Relaxed crystal structures

Sr6BiFe(BO3)6 (R-3), relaxed in r2SCAN+U:
{"group": "R-3", "cell": {"a": 12.272, "c": 9.237}, "sites": [["Sr", "18f", 0.0428, 0.4706, 0.3056], ["Bi", "3a", 0, 0, 0], ["Fe", "3b", 0, 0, 0.5], ["B", "18f", 0.0573, 0.1951, 0.2435], ["O", "18f", 0.004, 0.2613, 0.1915], ["O", "18f", 0.0349, 0.8678, 0.156], ["O", "18f", 0.0433, 0.1588, 0.3876]]}

Fe3(BO3)2 (Pnnm), relaxed in r2SCAN+U:
{"group": "Pnnm", "cell": {"a": 4.598, "b": 5.542, "c": 8.591}, "sites": [["Fe", "2a", 0, 0, 0], ["Fe", "4f", 0, 0.5, 0.189], ["B", "4g", 0.5419, 0.2582, 0], ["O", "4g", 0.2496, 0.3074, 0], ["O", "8h", 0.6953, 0.2195, 0.137]]}

SrFe2O4 (P21), relaxed in r2SCAN+U:
{"group": "P2_1", "cell": {"a": 8.514, "b": 9.044, "c": 5.419, "beta": 94.46}, "sites": [["Sr", "2a", 0.4878, 0.0094, 0.249], ["Sr", "2a", 0.0371, 1, 0.1996], ["Fe", "2a", 0.1936, 0.8319, 0.7022], ["Fe", "2a", 0.7962, 0.844, 0.7267], ["Fe", "2a", 0.722, 0.6737, 0.2229], ["Fe", "2a", 0.6749, 0.1752, 0.812], ["O", "2a", 0.2639, 0.1648, 0.43], ["O", "2a", 0.7265, 0.3297, 0.607], ["O", "2a", 0.3506, 0.4933, 0.344], ["O", "2a", 0.2655, 0.985, 0.9149], ["O", "2a", 0.1425, 0.2929, 0.943], ["O", "2a", 0.2124, 0.6525, 0.8763], ["O", "2a", 0.4772, 0.2366, 0.9026], ["O", "2a", 0.9894, 0.9006, 0.6199]]}

Sr2Fe2O5 (Ima2), relaxed in r2SCAN+U:
{"group": "Ima2", "cell": {"a": 15.473, "b": 5.707, "c": 5.543}, "sites": [["Sr", "8c", 0.1087, 0.0169, 0.499], ["Fe", "4a", 0, 0, 0.0038], ["Fe", "4b", 0.25, 0.9317, 0.9634], ["O", "8c", 0.9914, 0.2526, 0.2523], ["O", "8c", 0.1397, 0.0514, 0.0184], ["O", "4b", 0.25, 0.8593, 0.6292]]}

SrFeO(BO3) (Pnma), relaxed in r2SCAN+U:
{"group": "Pnma", "cell": {"a": 6.09, "b": 6.198, "c": 8.683}, "sites": [["Sr", "4c", 0.0257, 0.25, 0.3834], ["Fe", "4a", 0, 0, 0], ["B", "4c", 0.7177, 0.25, 0.781], ["O", "4c", 0.9253, 0.25, 0.1173], ["O", "4c", 0.1886, 0.25, 0.8776], ["O", "8d", 0.2702, 0.5582, 0.1388]]}
